Relaxed structures: I41/amd Mo2N(101) on Im-3m W(110)

3 cells of Mo2N(101) on 8 of W(110), with [13-1] along [1-12]; the film is strained by −0.6% and −1.0% in the plane and +1.4% along its normal. The learned potential PET-MAD placed the film on the substrate, for up to three pairs of terminations. DFT then relaxed up to 6 Å on each side of the interface, with the rest of the substrate held and the rest of the film rigid, and the same atoms of each slab alone.

The interface (48 Mo, 24 N and 48 W atoms), relaxed in r2SCAN+rVV10:
120
Lattice="0 7.7376 0 -7.295 -2.5792 0 0 0 40.32" pbc="T T F"
W -6.382 -1.287 6.63
W -3.647 -1.287 6.63
W -7.294 1.292 6.63
W -4.559 1.292 6.63
W -1.823 1.292 6.63
W -5.47 3.872 6.63
W -2.735 3.872 6.63
W -0.911 6.451 6.63
W -7.294 -2.578 8.781
W -5.47 0.001 8.781
W -2.734 0.001 8.781
W -6.382 2.581 8.781
W -3.646 2.58 8.781
W -0.911 2.58 8.781
W -4.558 5.16 8.781
W -1.823 5.16 8.781
W -6.383 -1.29 11.009
W -3.647 -1.29 11.009
W -4.559 1.29 11.009
W -1.824 1.29 11.009
W -5.471 3.869 11.009
W -2.736 3.869 11.009
W 0 3.869 11.009
W -0.912 6.448 11.009
W -5.462 0.002 13.23
W -3.647 2.585 13.244
W -7.294 5.149 13.23
W -1.83 5.156 13.244
W -2.736 -0.008 13.251
W -6.376 2.582 13.251
W -0.919 2.584 13.253
W -4.556 5.155 13.256
W -6.364 -1.303 15.413
W -1.842 1.289 15.444
W -0.006 3.885 15.443
W -4.541 1.291 15.464
W -5.448 3.86 15.529
W -2.761 3.886 15.521
W -3.632 6.428 15.529
W -0.908 6.43 15.464
W -7.248 -2.499 17.532
W -5.531 -0.072 17.532
W -0.926 2.589 17.625
W -2.661 -0.009 17.776
W -6.351 2.511 17.774
W -3.663 2.504 17.758
W -1.759 5.196 17.759
W -4.578 5.17 18.119
Mo -4.554 0.302 19.758
Mo -2.395 3.626 19.78
Mo -7.275 4.189 19.758
Mo -7.057 -0.816 20.007
Mo -4.824 2.826 20.427
Mo -2.45 6.184 20.428
N -1.179 2.767 21.238
Mo -4.961 5.441 21.195
N -3.886 -0.492 21.541
Mo -2.525 1.235 21.531
N -6.303 3.825 21.541
Mo -0.185 4.547 21.534
N -6.438 -1.254 22.258
N -4.125 2.263 22.359
Mo -2.786 3.902 22.436
N -1.688 5.711 22.361
Mo -5.379 0.554 22.517
Mo -0.494 7.461 22.517
Mo -3.137 -0.992 23.432
Mo -0.607 2.36 23.353
Mo -5.585 3.281 23.432
Mo -5.657 -1.803 24.204
Mo -3.213 1.572 24.221
Mo -0.732 5.082 24.222
Mo -0.926 0.01 25.099
Mo -5.789 0.87 25.099
Mo -3.357 4.309 25.099
N -7.128 -0.759 25.289
N -4.697 2.679 25.289
N -2.265 6.118 25.289
N -2.414 1.053 26.096
N -7.278 1.913 26.096
N -4.846 5.352 26.096
Mo -3.754 -0.581 26.287
Mo -1.322 2.858 26.287
Mo -6.186 3.718 26.287
Mo -6.305 -1.369 27.166
Mo -3.873 2.07 27.166
Mo -1.441 5.509 27.166
Mo -1.608 0.5 28.018
Mo -6.472 1.359 28.018
Mo -4.04 4.798 28.018
Mo -4.153 -0.287 28.899
Mo -1.721 3.152 28.899
Mo -6.585 4.012 28.899
N -5.511 -1.907 29.086
N -3.079 1.532 29.086
N -0.648 4.971 29.086
N -0.806 -0.081 29.891
N -5.67 0.779 29.891
N -3.238 4.218 29.891
Mo -7.028 -0.834 30.058
Mo -4.596 2.605 30.058
Mo -2.164 6.043 30.058
Mo -2.292 0.974 30.96
Mo -7.155 1.834 30.96
Mo -4.724 5.273 30.96
Mo -4.835 0.191 31.832
Mo -2.403 3.63 31.832
Mo -7.267 4.489 31.832
Mo -0.222 2.09 32.676
Mo -5.085 2.95 32.676
Mo -2.654 6.389 32.676
N -1.374 0.326 32.859
N -6.238 1.186 32.859
N -3.806 4.625 32.859
Mo -2.875 1.387 33.498
Mo -0.443 4.826 33.498
Mo -5.307 5.686 33.498
N -4.099 -0.331 33.72
N -1.668 3.107 33.72
N -6.531 3.967 33.72

The strained slab of I41/amd Mo2N(101) alone (48 Mo and 24 N atoms), relaxed in r2SCAN+rVV10:
72
Lattice="0 7.7376 0 -7.295 -2.5792 0 0 0 28" pbc="T T F"
Mo -5.414 0.602 6.988
Mo -2.982 4.041 6.988
Mo -0.551 7.48 6.988
Mo -0.119 2.015 7.974
Mo -4.983 2.875 7.974
Mo -2.551 6.314 7.974
N -4.18 -0.272 8.189
N -1.748 3.167 8.189
N -6.612 4.027 8.189
Mo -2.598 1.189 8.704
Mo -0.166 4.628 8.704
Mo -5.029 5.487 8.704
N -6.512 -1.202 9.64
N -4.08 2.237 9.64
N -1.649 5.676 9.64
Mo -5.34 0.549 9.741
Mo -2.908 3.988 9.741
Mo -0.477 7.427 9.741
Mo -3.126 -1.018 10.724
Mo -0.694 2.421 10.724
Mo -5.558 3.281 10.724
Mo -5.597 -1.847 11.502
Mo -3.166 1.592 11.502
Mo -0.734 5.031 11.502
Mo -0.913 0 12.369
Mo -5.777 0.86 12.369
Mo -3.345 4.299 12.369
N -7.116 -0.77 12.559
N -4.684 2.669 12.559
N -2.253 6.108 12.559
N -2.402 1.043 13.366
N -7.266 1.903 13.366
N -4.834 5.342 13.366
Mo -3.742 -0.591 13.556
Mo -1.31 2.848 13.556
Mo -6.173 3.707 13.556
Mo -6.292 -1.379 14.436
Mo -3.861 2.06 14.436
Mo -1.429 5.499 14.436
Mo -1.596 0.489 15.287
Mo -6.459 1.349 15.287
Mo -4.028 4.788 15.287
Mo -4.141 -0.297 16.168
Mo -1.709 3.142 16.168
Mo -6.572 4.001 16.168
N -5.499 -1.918 16.356
N -3.067 1.521 16.356
N -0.636 4.96 16.356
N -0.794 -0.091 17.16
N -5.657 0.769 17.16
N -3.226 4.208 17.16
Mo -7.015 -0.845 17.328
Mo -4.584 2.594 17.328
Mo -2.152 6.033 17.328
Mo -2.28 0.964 18.23
Mo -7.143 1.824 18.23
Mo -4.711 5.263 18.23
Mo -4.823 0.181 19.102
Mo -2.391 3.62 19.102
Mo -7.254 4.479 19.102
Mo -0.21 2.08 19.945
Mo -5.073 2.939 19.945
Mo -2.641 6.378 19.945
N -1.362 0.316 20.129
N -6.225 1.176 20.129
N -3.794 4.615 20.129
Mo -2.863 1.377 20.768
Mo -0.431 4.816 20.768
Mo -5.294 5.676 20.768
N -4.087 -0.342 20.989
N -1.655 3.097 20.989
N -6.519 3.957 20.989

The interface (48 Mo, 24 N and 48 W atoms), relaxed in r2SCAN+rVV10:
120
Lattice="0 7.7376 0 -7.295 -2.5792 0 0 0 40.32" pbc="T T F"
W -6.382 -1.287 6.6
W -3.647 -1.287 6.6
W -7.294 1.292 6.6
W -4.559 1.292 6.6
W -1.823 1.292 6.6
W -5.47 3.872 6.6
W -2.735 3.872 6.6
W -0.911 6.451 6.6
W -7.294 -2.578 8.751
W -5.47 0.001 8.751
W -2.734 0.001 8.751
W -6.382 2.581 8.751
W -3.646 2.58 8.751
W -0.911 2.58 8.751
W -4.558 5.16 8.751
W -1.823 5.16 8.751
W -6.383 -1.29 10.979
W -3.647 -1.29 10.979
W -4.559 1.29 10.979
W -1.824 1.29 10.979
W -5.471 3.869 10.979
W -2.736 3.869 10.979
W 0 3.869 10.979
W -0.912 6.448 10.979
W -5.464 -0.002 13.209
W -2.74 -0.004 13.219
W -6.38 2.585 13.219
W -3.654 2.584 13.218
W -0.919 2.584 13.211
W -7.291 5.153 13.209
W -4.558 5.158 13.22
W -1.83 5.164 13.218
W -6.375 -1.295 15.391
W -1.848 1.287 15.415
W -0.006 3.893 15.415
W -4.561 1.283 15.452
W -5.467 3.879 15.522
W -2.76 3.887 15.455
W -3.655 6.441 15.523
W -0.906 6.453 15.453
W -0.929 2.592 17.539
W -7.269 -2.443 17.587
W -5.59 -0.07 17.586
W -2.671 0.015 17.733
W -6.374 2.515 17.731
W -3.673 2.536 17.668
W -1.79 5.198 17.669
W -4.451 5.083 17.955
N -5.825 -1.683 19.219
N -3.192 1.63 19.465
N -0.779 5.05 19.467
Mo -4.417 0.009 19.818
Mo -2.127 3.44 19.803
Mo -6.944 4.16 19.819
Mo -7.225 -0.692 20.379
Mo -4.765 2.764 20.465
Mo -2.371 6.155 20.465
Mo -4.948 5.438 21.227
Mo -2.57 1.245 21.394
Mo -0.204 4.592 21.396
N -6.437 -1.249 22.319
Mo -5.257 0.458 22.283
Mo -2.813 3.926 22.323
Mo -0.358 7.387 22.283
N -4.097 2.254 22.391
N -1.665 5.695 22.391
N -4.347 5.009 23.246
N -1.876 0.673 23.302
N -6.73 1.545 23.302
Mo -0.672 2.41 23.349
Mo -3.174 -0.99 23.407
Mo -5.595 3.324 23.408
Mo -5.785 -1.714 24.344
Mo -3.337 1.722 24.338
Mo -0.915 5.149 24.338
Mo -1.033 0.093 25.135
Mo -5.897 0.953 25.135
Mo -3.465 4.392 25.135
Mo -3.578 -0.694 26.016
Mo -1.146 2.746 26.016
Mo -6.009 3.605 26.016
N -2.485 1.116 26.206
N -0.054 4.555 26.206
N -4.917 5.415 26.206
N -5.067 0.349 27.013
N -2.635 3.788 27.013
N -0.203 7.227 27.013
Mo -6.406 -1.285 27.204
Mo -3.974 2.154 27.204
Mo -1.543 5.593 27.204
Mo -1.662 0.507 28.084
Mo -6.525 1.366 28.084
Mo -4.093 4.805 28.084
Mo -4.403 -0.112 28.964
Mo -1.972 3.327 28.964
Mo -6.835 4.186 28.964
Mo -6.959 -0.891 29.795
Mo -4.527 2.548 29.795
Mo -2.096 5.987 29.795
N -1.013 0.063 30.015
N -5.876 0.923 30.015
N -3.445 4.362 30.015
N -3.587 -0.701 30.87
N -1.155 2.737 30.87
N -6.018 3.597 30.87
Mo -2.487 1.104 31.086
Mo -0.055 4.543 31.086
Mo -4.918 5.403 31.086
Mo -5.109 0.371 31.939
Mo -2.677 3.81 31.939
Mo -0.246 7.249 31.939
Mo -0.298 2.135 32.673
Mo -5.162 2.995 32.673
Mo -2.73 6.434 32.673
Mo -5.496 -1.926 33.501
Mo -3.064 1.513 33.501
Mo -0.632 4.952 33.501
N -4.11 -0.331 33.727
N -1.679 3.108 33.727
N -6.542 3.968 33.727

The strained slab of I41/amd Mo2N(101) alone (48 Mo and 24 N atoms), relaxed in r2SCAN+rVV10:
72
Lattice="0 7.7376 0 -7.295 -2.5792 0 0 0 28" pbc="T T F"
N -6.07 -1.588 6.925
N -3.638 1.851 6.925
N -1.206 5.29 6.925
Mo -4.72 0.036 7.109
Mo -2.288 3.475 7.109
Mo -7.152 4.335 7.109
Mo -0.181 1.984 7.984
Mo -5.044 2.844 7.984
Mo -2.612 6.283 7.984
Mo -2.623 1.133 8.637
Mo -0.191 4.572 8.637
Mo -5.055 5.431 8.637
Mo -5.235 0.4 9.531
Mo -2.803 3.839 9.531
Mo -0.371 7.278 9.531
N -6.53 -1.263 9.742
N -4.098 2.176 9.742
N -1.667 5.615 9.742
N -1.863 0.593 10.622
N -6.727 1.453 10.622
N -4.295 4.892 10.622
Mo -3.182 -1.053 10.779
Mo -0.751 2.386 10.779
Mo -5.614 3.246 10.779
Mo -5.774 -1.802 11.682
Mo -3.342 1.637 11.682
Mo -0.911 5.076 11.682
Mo -1.111 0.068 12.526
Mo -5.974 0.928 12.526
Mo -3.543 4.367 12.526
Mo -3.656 -0.719 13.407
Mo -1.224 2.72 13.407
Mo -6.087 3.58 13.407
N -2.563 1.091 13.597
N -0.131 4.53 13.597
N -4.995 5.389 13.597
N -5.144 0.324 14.404
N -2.713 3.763 14.404
N -0.281 7.202 14.404
Mo -6.484 -1.31 14.595
Mo -4.052 2.129 14.595
Mo -1.621 5.568 14.595
Mo -1.74 0.481 15.475
Mo -6.603 1.341 15.475
Mo -4.171 4.78 15.475
Mo -4.481 -0.138 16.355
Mo -2.049 3.301 16.355
Mo -6.913 4.161 16.355
Mo -7.037 -0.917 17.186
Mo -4.605 2.522 17.186
Mo -2.174 5.961 17.186
N -1.091 0.038 17.406
N -5.954 0.898 17.406
N -3.522 4.336 17.406
N -3.664 -0.727 18.261
N -1.233 2.712 18.261
N -6.096 3.572 18.261
Mo -2.565 1.079 18.477
Mo -0.133 4.518 18.477
Mo -4.996 5.378 18.477
Mo -5.187 0.346 19.33
Mo -2.755 3.784 19.33
Mo -0.324 7.223 19.33
Mo -0.376 2.11 20.064
Mo -5.24 2.97 20.064
Mo -2.808 6.408 20.064
Mo -5.574 -1.952 20.892
Mo -3.142 1.487 20.892
Mo -0.71 4.926 20.892
N -4.188 -0.356 21.118
N -1.757 3.083 21.118
N -6.62 3.943 21.118
